Relaxed point defects in Bi4Si3O12 (I-43d)

Each is one defect in a periodic cell, named by the atoms that it adds and removes. Nearby atoms may have rearranged, and its site needn't be the most stable one. Unless it was free, the lattice is the bulk crystal's, which may come from another functional.

One interstitial Br atom (Bi16BrO48Si12, charge -1), loosely relaxed in r2SCAN:
77
Lattice="0 0 -10.3117 0 10.3117 0 10.3117 0 0" pbc="T T T"
O 1.191 6.844 -9.966
O 9.208 8.281 -9.962
O 8.834 2.221 -9.76
O 1.308 3.037 -9.803
Bi 9.391 4.308 -9.475
O 6.72 0.457 -9.359
Bi 0.918 0.943 -9.412
O 3.187 4.753 -9.092
Si 0.084 7.631 -9.052
O 3.023 0.651 -8.973
O 7.286 4.558 -8.965
Bi 6.812 8.625 -8.667
Bi 3.383 6.885 -8.577
O 4.705 9.075 -8.384
O 5.513 6.393 -8.334
O 1.012 8.684 -8.198
O 9.661 6.515 -8.11
Si 3.863 0 -7.736
Si 6.394 5.157 -7.736
Br 9.023 10.308 -7.735
O 9.66 3.794 -7.361
O 1.009 1.624 -7.271
O 4.707 1.234 -7.086
O 5.514 3.919 -7.139
Bi 3.387 3.425 -6.897
Bi 6.814 1.683 -6.802
O 7.286 5.759 -6.51
O 3.023 9.661 -6.499
Si 0.083 2.679 -6.418
O 3.185 5.558 -6.38
Bi 0.919 9.369 -6.055
O 6.72 9.851 -6.112
Bi 9.389 6.004 -5.996
O 1.307 7.274 -5.664
O 8.835 8.088 -5.706
O 9.207 2.028 -5.508
O 1.189 3.466 -5.504
Si 2.598 6.429 -5.136
Si 7.644 8.995 -5.056
O 3.9 3.14 -4.785
O 6.415 2.07 -4.705
O 3.826 7.356 -4.594
Bi 5.97 5.976 -4.291
O 6.536 8.085 -4.268
Bi 4.34 9.462 -4.306
Si 5.128 2.598 -3.855
O 2.09 5.545 -3.864
O 8.375 9.943 -3.943
O 8.095 5.635 -3.835
O 2.207 9.711 -3.819
Bi 8.637 1.744 -3.421
Bi 1.76 3.439 -3.392
O 0.436 1.225 -3.181
O 9.943 3.902 -3.063
O 4.539 1.351 -2.989
O 5.635 3.872 -2.975
Si 1.33 -0.001 -2.58
Si 9.018 5.154 -2.58
O 5.635 6.438 -2.184
O 4.538 8.959 -2.17
O 9.943 6.407 -2.099
O 0.436 9.086 -1.979
Bi 1.758 6.87 -1.767
Bi 8.64 8.568 -1.737
O 2.209 0.599 -1.342
O 8.096 4.672 -1.327
O 2.087 4.764 -1.296
Si 5.127 7.713 -1.305
O 8.374 0.369 -1.215
Bi 4.34 0.849 -0.854
O 6.534 2.227 -0.885
Bi 5.971 4.334 -0.868
O 3.825 2.956 -0.568
O 6.414 8.241 -0.454
O 3.899 7.17 -0.376
Si 7.643 1.316 -0.1
Si 2.597 3.883 -0.023

One interstitial Br atom (Bi16BrO48Si12, charge +1), loosely relaxed in r2SCAN:
77
Lattice="0 0 -10.3117 0 10.3117 0 10.3117 0 0" pbc="T T T"
O 9.02 7.872 -10.031
O 9.038 2.298 -9.934
O 1.291 7.133 -9.882
O 1.392 3.136 -9.695
Bi 1.009 1.05 -9.52
Bi 9.442 4.378 -9.445
O 3.291 4.815 -9.12
Si 10.281 7.601 -9.06
O 7.202 0.593 -9.028
O 3.082 0.716 -8.974
O 7.313 4.543 -8.935
Bi 3.313 6.897 -8.589
Bi 6.674 8.314 -8.555
O 5.525 6.379 -8.346
O 4.717 9.118 -8.336
Br 8.948 10.104 -8.34
O 0.398 8.96 -8.156
O 9.831 6.421 -8.05
Si 3.862 0.05 -7.708
Si 6.433 5.147 -7.705
O 9.618 3.751 -7.351
O 0.851 1.484 -7.319
O 5.53 3.96 -7.064
O 4.715 1.245 -7.002
Bi 3.384 3.459 -6.85
Bi 6.829 1.764 -6.76
O 2.927 9.68 -6.556
O 7.321 5.845 -6.531
Si 0.04 2.61 -6.448
O 3.126 5.595 -6.397
O 6.9 9.932 -6.228
Bi 9.428 6.039 -5.94
Bi 0.892 9.519 -5.87
O 8.879 8.149 -5.783
O 1.328 7.402 -5.723
O 9.174 1.901 -5.552
O 1.194 3.341 -5.538
Si 2.564 6.49 -5.154
Si 7.685 9.042 -5.11
O 6.407 2.088 -4.68
O 3.912 3.237 -4.747
O 3.811 7.369 -4.571
O 6.502 8.151 -4.402
Bi 5.978 6.022 -4.261
Bi 4.352 9.467 -4.306
O 1.977 5.616 -3.907
O 8.4 9.924 -3.934
Si 5.129 2.645 -3.832
O 8.103 5.768 -3.803
O 2.146 9.685 -3.817
Bi 8.631 1.731 -3.438
Bi 1.717 3.488 -3.422
O 0.432 1.248 -3.187
O 9.897 3.941 -3.159
O 4.534 1.381 -2.99
O 5.685 3.883 -2.93
Si 1.294 0.018 -2.561
Si 9.016 5.185 -2.577
O 4.513 8.983 -2.191
O 9.953 6.422 -2.066
O 5.736 6.536 -2.148
O 0.387 9.138 -1.904
Bi 1.747 6.932 -1.772
Bi 8.587 8.552 -1.749
O 2.228 0.633 -1.371
O 8.11 4.653 -1.332
O 2.036 4.842 -1.257
Si 5.115 7.77 -1.281
O 8.288 0.36 -1.211
Bi 4.359 0.887 -0.877
Bi 5.994 4.377 -0.831
O 6.496 2.23 -0.644
O 3.811 3.002 -0.637
O 3.9 7.179 -0.374
O 6.321 8.396 -0.368
Si 7.771 1.403 -0.085
Si 2.642 3.958 -0.032

One interstitial Br atom (Bi16BrO48Si12, charge +3), loosely relaxed in r2SCAN:
77
Lattice="0 0 -10.3117 0 10.3117 0 10.3117 0 0" pbc="T T T"
O 9.103 2.26 -9.98
O 1.183 7.035 -9.944
Bi 1.135 1.041 -9.803
O 1.453 3.116 -9.684
O 9.084 8.448 -9.721
Bi 9.45 4.353 -9.467
O 3.358 4.797 -9.193
O 7.502 0.398 -9.061
O 7.326 4.577 -8.963
Si 0.039 7.601 -8.982
O 3.065 0.747 -8.939
Bi 3.319 6.854 -8.625
Bi 6.625 8.307 -8.459
Br 9.255 10.041 -8.469
O 5.511 6.384 -8.322
O 4.684 9.108 -8.309
O 9.692 6.446 -8.1
O 0.598 8.916 -8.115
Si 3.839 0.053 -7.683
Si 6.445 5.145 -7.715
O 0.279 1.201 -7.477
O 9.605 3.743 -7.356
O 5.565 3.941 -7.076
O 4.734 1.229 -7.004
Bi 3.431 3.424 -6.902
Bi 6.832 1.781 -6.775
Si 10.199 2.506 -6.494
O 7.312 5.851 -6.53
O 2.916 9.741 -6.5
O 3.136 5.558 -6.443
O 7.048 9.939 -6.286
Bi 9.401 6.002 -5.933
O 1.355 7.365 -5.778
Bi 0.926 9.453 -5.764
O 1.223 2.954 -5.674
O 8.934 8.127 -5.749
O 9.013 1.926 -5.542
Si 2.569 6.433 -5.189
Si 7.707 9.011 -5.126
O 3.914 3.228 -4.768
O 6.406 2.066 -4.715
O 3.792 7.298 -4.533
O 6.486 8.125 -4.486
Bi 5.972 5.982 -4.253
Bi 4.381 9.402 -4.305
O 1.898 5.533 -4
Si 5.132 2.626 -3.857
O 8.361 9.857 -3.863
O 8.119 5.782 -3.815
O 2.149 9.584 -3.784
Bi 1.712 3.404 -3.527
Bi 8.6 1.787 -3.424
O 0.404 1.196 -3.245
O 9.887 3.921 -3.238
O 4.567 1.347 -3.014
O 5.72 3.834 -2.936
Si 9.011 5.152 -2.591
Si 1.282 10.303 -2.593
O 4.634 8.988 -2.186
O 5.782 6.515 -2.131
O 9.907 6.385 -1.99
Bi 8.557 8.658 -1.888
O 0.361 9.157 -1.874
Bi 1.724 6.843 -1.821
O 2.256 0.654 -1.448
O 8.119 4.541 -1.367
O 8.261 0.4 -1.31
O 2.044 4.774 -1.322
Si 5.147 7.743 -1.257
Bi 4.458 0.874 -0.918
Bi 5.998 4.366 -0.837
O 3.836 2.964 -0.694
O 6.478 2.176 -0.473
O 3.869 7.182 -0.413
O 6.343 8.322 -0.291
Si 7.827 1.378 -0.1
Si 2.685 3.933 -0.084

One interstitial Br atom (Bi16BrO48Si12, atomic moments summing to 0.8 μB), relaxed in r2SCAN:
77
Lattice="0 0 -10.3117 0 10.3117 0 10.3117 0 0" pbc="T T T"
O 1.199 6.89 -9.96
O 9.192 8.327 -9.925
O 8.882 2.231 -9.82
O 1.344 2.993 -9.765
Bi 0.955 0.883 -9.594
Bi 9.405 4.317 -9.487
O 6.837 0.453 -9.273
O 3.189 4.757 -9.095
O 7.299 4.549 -8.964
Si 0.076 7.648 -9.041
O 2.994 0.663 -8.945
Bi 3.374 6.887 -8.598
Bi 6.8 8.602 -8.635
O 5.53 6.409 -8.354
O 4.707 9.093 -8.406
O 0.964 8.715 -8.171
O 9.665 6.508 -8.12
Br 9.101 0.186 -7.682
Si 6.407 5.169 -7.746
Si 3.856 10.31 -7.729
O 9.662 3.809 -7.368
O 0.776 1.492 -7.277
O 4.698 1.236 -7.083
O 5.515 3.936 -7.14
Bi 3.386 3.44 -6.896
Bi 6.782 1.751 -6.797
O 7.289 5.773 -6.516
O 3.026 9.648 -6.492
Si 0.007 2.684 -6.396
O 3.214 5.555 -6.376
O 6.826 9.861 -6.225
Bi 9.396 5.999 -6.008
Bi 0.928 9.336 -6.015
O 1.325 7.25 -5.679
O 8.869 8.1 -5.741
O 9.117 2.116 -5.468
O 1.22 3.36 -5.545
Si 2.608 6.409 -5.128
Si 7.669 9.005 -5.099
O 3.905 3.159 -4.786
O 6.379 2.014 -4.688
O 3.813 7.347 -4.555
O 6.522 8.102 -4.361
Bi 5.98 5.986 -4.297
Bi 4.349 9.455 -4.3
O 8.366 9.938 -3.955
O 2.069 5.518 -3.877
Si 5.112 2.598 -3.845
O 8.105 5.673 -3.829
O 2.211 9.689 -3.798
Bi 8.612 1.727 -3.392
Bi 1.748 3.417 -3.405
O 0.42 1.211 -3.182
O 9.94 3.906 -3.101
O 4.497 1.368 -2.968
O 5.655 3.86 -2.971
Si 9.021 5.15 -2.586
Si 1.316 10.301 -2.581
O 5.69 6.464 -2.181
O 4.559 8.967 -2.17
O 9.934 6.395 -2.059
O 0.435 9.086 -1.945
Bi 1.751 6.853 -1.76
Bi 8.636 8.565 -1.713
O 2.201 0.608 -1.338
O 8.102 4.63 -1.341
O 2.049 4.738 -1.282
Si 5.139 7.718 -1.298
O 8.357 0.363 -1.226
Bi 4.382 0.857 -0.854
Bi 5.976 4.337 -0.867
O 6.511 2.202 -0.83
O 3.83 2.954 -0.573
O 3.905 7.151 -0.393
O 6.403 8.265 -0.421
Si 7.669 1.311 -0.088
Si 2.602 3.872 -0.018

One interstitial Br atom (Bi16BrO48Si12, charge +2, atomic moments summing to 0.9 μB), loosely relaxed in r2SCAN:
77
Lattice="0 0 -10.3117 0 10.3117 0 10.3117 0 0" pbc="T T T"
O 9.066 8.123 -9.988
O 9.069 2.28 -9.945
O 1.266 7.103 -9.887
O 1.399 3.118 -9.708
Bi 1.036 1.034 -9.601
Bi 9.443 4.373 -9.453
O 3.28 4.806 -9.117
O 7.332 0.51 -9.034
O 3.073 0.7 -8.97
Si 10.304 7.627 -9.041
O 7.316 4.54 -8.932
Bi 3.299 6.885 -8.6
Bi 6.645 8.283 -8.513
O 5.517 6.37 -8.351
O 4.715 9.111 -8.308
Br 9.018 10.083 -8.34
O 9.737 6.456 -8.09
O 0.458 8.959 -8.129
Si 3.852 0.047 -7.694
Si 6.434 5.143 -7.704
O 0.736 1.436 -7.36
O 9.615 3.771 -7.354
O 5.528 3.959 -7.06
O 4.71 1.248 -7.006
Bi 6.8 1.806 -6.759
Bi 3.378 3.464 -6.848
Si 0.001 2.605 -6.46
O 7.306 5.853 -6.527
O 2.927 9.693 -6.53
O 3.127 5.596 -6.399
O 6.962 9.96 -6.258
Bi 9.412 6.043 -5.949
O 8.894 8.156 -5.778
Bi 0.91 9.504 -5.819
O 1.329 7.396 -5.724
O 9.122 1.906 -5.575
O 1.196 3.265 -5.558
Si 2.563 6.482 -5.149
Si 7.692 9.048 -5.12
O 6.402 2.099 -4.688
O 3.908 3.247 -4.741
O 3.803 7.356 -4.544
O 6.49 8.159 -4.446
Bi 4.363 9.455 -4.297
Bi 5.98 6.021 -4.249
O 1.95 5.602 -3.918
O 8.385 9.917 -3.915
Si 5.124 2.65 -3.828
O 8.116 5.796 -3.797
O 2.154 9.672 -3.804
Bi 8.626 1.753 -3.449
Bi 1.714 3.476 -3.43
O 0.426 1.246 -3.214
O 9.893 3.949 -3.171
O 4.543 1.378 -2.989
O 5.697 3.874 -2.918
Si 1.288 0.023 -2.572
Si 9.011 5.186 -2.568
O 4.546 8.99 -2.178
O 5.765 6.543 -2.135
O 9.928 6.419 -1.997
O 0.372 9.15 -1.919
Bi 1.743 6.911 -1.781
Bi 8.579 8.592 -1.81
O 2.22 0.645 -1.378
O 8.271 0.381 -1.258
O 8.106 4.622 -1.333
O 2.042 4.83 -1.267
Si 5.124 7.766 -1.265
Bi 4.379 0.887 -0.884
Bi 5.99 4.378 -0.82
O 6.481 2.215 -0.552
O 3.822 2.998 -0.637
O 3.89 7.171 -0.383
O 6.323 8.375 -0.327
Si 7.798 1.401 -0.099
Si 2.648 3.95 -0.04
